Relaxed structures: F-43m GaAs(100) on I41/a SrMoO4(001)

2 cells of GaAs(100) on 1 of SrMoO4(001), with [001] along [100]; the film is strained by −4.6% and −4.6% in the plane and +4.1% along its normal. The learned potential PET-MAD placed the film on the substrate, for up to three pairs of terminations. DFT then relaxed up to 6 Å on each side of the interface, with the rest of the substrate held and the rest of the film rigid, and the same atoms of each slab alone.

The interface (16 As, 16 Ga, 7 Mo, 28 O and 7 Sr atoms), relaxed in r2SCAN+rVV10:
74
Lattice="5.3917 0 0 0 5.3917 0 0 0 56" pbc="T T F"
O 4.553 1.185 6.677
O 0.833 4.214 6.675
Sr 2.691 2.696 7.644
Mo 5.388 0.002 7.664
O 1.288 0.849 8.585
O 4.1 4.542 8.584
O 4.12 1.903 9.603
O 1.27 3.488 9.604
Sr 2.694 0 10.57
Mo 5.391 2.695 10.562
O 0.76 1.437 11.55
O 4.63 3.954 11.549
O 3.457 1.424 12.571
O 1.934 3.968 12.571
Sr 0 0 13.551
Mo 2.696 2.696 13.551
O 1.424 1.934 14.531
O 3.968 3.457 14.531
O 3.968 0.761 15.544
O 1.424 4.63 15.544
Mo 2.696 0 16.524
Sr 0 2.696 16.524
O 1.934 1.272 17.505
O 3.457 4.12 17.505
O 4.63 1.272 18.518
O 0.761 4.12 18.518
Mo 0 0 19.498
Sr 2.696 2.696 19.498
O 1.272 0.761 20.478
O 4.12 4.63 20.478
O 4.101 1.938 21.496
O 1.293 3.45 21.497
Mo 0.002 2.692 22.453
Sr 2.697 5.389 22.489
O 0.733 1.413 23.435
O 4.663 3.972 23.436
O 3.413 1.386 24.551
O 1.988 3.998 24.558
Mo 2.702 2.691 25.515
Sr 0.003 5.386 25.461
O 1.278 1.938 26.349
O 4.131 3.433 26.349
Ga 0.01 2.686 27.772
As 3.86 1.037 28.437
As 1.554 4.331 28.437
Ga 2.707 2.683 29.862
Ga 0.012 5.381 29.996
As 1.363 1.381 31.421
As 4.054 3.985 31.42
Ga 0.012 2.683 32.898
Ga 2.708 5.378 32.856
As 4.056 1.334 34.354
As 1.361 4.03 34.354
Ga 2.708 2.682 35.825
Ga 0.013 5.378 35.825
As 1.361 1.334 37.296
As 4.056 4.03 37.296
Ga 0.013 2.682 38.767
Ga 2.708 5.378 38.767
As 4.056 1.334 40.238
As 1.361 4.03 40.238
Ga 2.708 2.682 41.708
Ga 0.013 5.378 41.708
As 1.361 1.334 43.179
As 4.056 4.03 43.179
Ga 0.013 2.682 44.65
Ga 2.708 5.378 44.65
As 4.05 1.329 46.111
As 1.366 4.037 46.112
Ga 2.705 2.678 47.612
Ga 0.009 5.378 47.614
As 1.101 1.589 49.168
As 4.303 3.777 49.167
Ga 2.699 5.375 49.292

The strained slab of F-43m GaAs(100) alone (16 As and 16 Ga atoms), relaxed in r2SCAN+rVV10:
32
Lattice="5.3917 0 0 0 5.3917 0 0 0 34.56" pbc="T T F"
Ga 0.012 2.679 6.722
As 3.804 1.077 6.89
As 1.613 4.279 6.889
Ga 2.708 2.678 8.454
Ga 0.013 5.374 8.454
As 1.353 1.338 9.941
As 4.066 4.016 9.94
Ga 0.012 2.676 11.414
Ga 2.708 5.372 11.398
As 4.057 1.327 12.873
As 1.361 4.023 12.873
Ga 2.709 2.675 14.344
Ga 0.013 5.37 14.344
As 1.361 1.327 15.815
As 4.057 4.023 15.815
Ga 0.013 2.675 17.286
Ga 2.709 5.37 17.286
As 4.057 1.327 18.757
As 1.361 4.023 18.757
Ga 2.709 2.675 20.227
Ga 0.013 5.37 20.227
As 1.361 1.327 21.698
As 4.057 4.023 21.698
Ga 0.013 2.675 23.169
Ga 2.709 5.37 23.169
As 4.051 1.321 24.63
As 1.366 4.03 24.631
Ga 2.705 2.671 26.131
Ga 0.01 5.371 26.133
As 1.102 1.582 27.687
As 4.304 3.769 27.686
Ga 2.7 5.367 27.811

The interface (16 As, 16 Ga, 7 Mo, 28 O and 7 Sr atoms), relaxed in r2SCAN+rVV10:
74
Lattice="5.3917 0 0 0 5.3917 0 0 0 60.48" pbc="T T F"
O 0.833 4.214 7.349
O 4.553 1.185 7.351
Mo 5.388 0.002 8.338
Sr 2.691 2.696 8.319
O 1.288 0.849 9.259
O 4.1 4.542 9.258
O 4.12 1.903 10.277
O 1.27 3.488 10.278
Sr 2.694 0 11.244
Mo 5.391 2.695 11.236
O 0.76 1.437 12.224
O 4.63 3.954 12.224
O 3.457 1.424 13.245
O 1.934 3.968 13.245
Sr 0 0 14.226
Mo 2.696 2.696 14.226
O 1.424 1.934 15.206
O 3.968 3.457 15.206
O 3.968 0.761 16.219
O 1.424 4.63 16.219
Mo 2.696 0 17.199
Sr 0 2.696 17.199
O 1.934 1.272 18.179
O 3.457 4.12 18.179
O 4.63 1.272 19.192
O 0.761 4.12 19.192
Mo 0 0 20.172
Sr 2.696 2.696 20.172
O 1.272 0.761 21.152
O 4.12 4.63 21.152
O 4.141 1.93 22.181
O 1.255 3.454 22.179
Sr 2.702 5.383 23.148
Mo 0.006 2.686 23.174
O 0.803 1.418 24.135
O 4.598 3.945 24.144
O 3.55 1.38 25.128
O 1.858 3.976 25.111
Mo 2.697 2.679 26.03
Sr 0.012 5.366 26.107
O 1.51 1.869 27.035
O 3.868 3.486 27.056
As 1.335 4.263 29.137
Ga 1.774 0.56 30.709
Ga 5.033 3.814 30.695
As 0.643 2.126 32.142
As 3.472 4.948 32.139
Ga 2.131 3.464 33.526
Ga 4.802 0.79 33.717
As 3.428 2.165 35.1
As 0.799 4.795 35.082
Ga 2.101 0.797 36.558
Ga 4.796 3.493 36.558
As 0.753 2.145 38.029
As 3.449 4.841 38.029
Ga 4.796 0.797 39.5
Ga 2.101 3.493 39.5
As 3.449 2.145 40.97
As 0.753 4.841 40.97
Ga 2.101 0.797 42.441
Ga 4.796 3.493 42.441
As 0.753 2.145 43.912
As 3.449 4.841 43.912
Ga 4.796 0.797 45.383
Ga 2.101 3.493 45.383
As 3.449 2.145 46.854
As 0.753 4.841 46.854
Ga 2.087 0.783 48.33
Ga 4.81 3.508 48.326
As 0.751 2.148 49.82
As 3.445 4.835 49.821
Ga 4.477 1.115 51.228
Ga 2.41 3.18 51.243
As 3.419 2.112 53.053

The strained slab of F-43m GaAs(100) alone (16 As and 16 Ga atoms), relaxed in r2SCAN+rVV10:
32
Lattice="5.3917 0 0 0 5.3917 0 0 0 38.4" pbc="T T F"
As 0.732 4.846 7.125
Ga 1.829 0.408 8.946
Ga 5.166 3.746 8.942
As 0.811 2.087 10.365
As 3.49 4.764 10.366
Ga 4.828 0.749 11.841
Ga 2.159 3.417 11.865
As 3.498 2.079 13.331
As 0.794 4.783 13.31
Ga 2.146 0.735 14.786
Ga 4.841 3.431 14.786
As 0.798 2.083 16.257
As 3.494 4.779 16.257
Ga 4.841 0.735 17.728
Ga 2.146 3.431 17.728
As 3.494 2.083 19.198
As 0.798 4.779 19.198
Ga 2.146 0.735 20.669
Ga 4.841 3.431 20.669
As 0.798 2.083 22.14
As 3.494 4.779 22.14
Ga 4.841 0.735 23.611
Ga 2.146 3.431 23.611
As 3.494 2.083 25.082
As 0.798 4.779 25.082
Ga 2.132 0.721 26.558
Ga 4.855 3.446 26.554
As 0.796 2.086 28.048
As 3.49 4.773 28.049
Ga 4.522 1.053 29.456
Ga 2.455 3.118 29.471
As 3.464 2.05 31.281
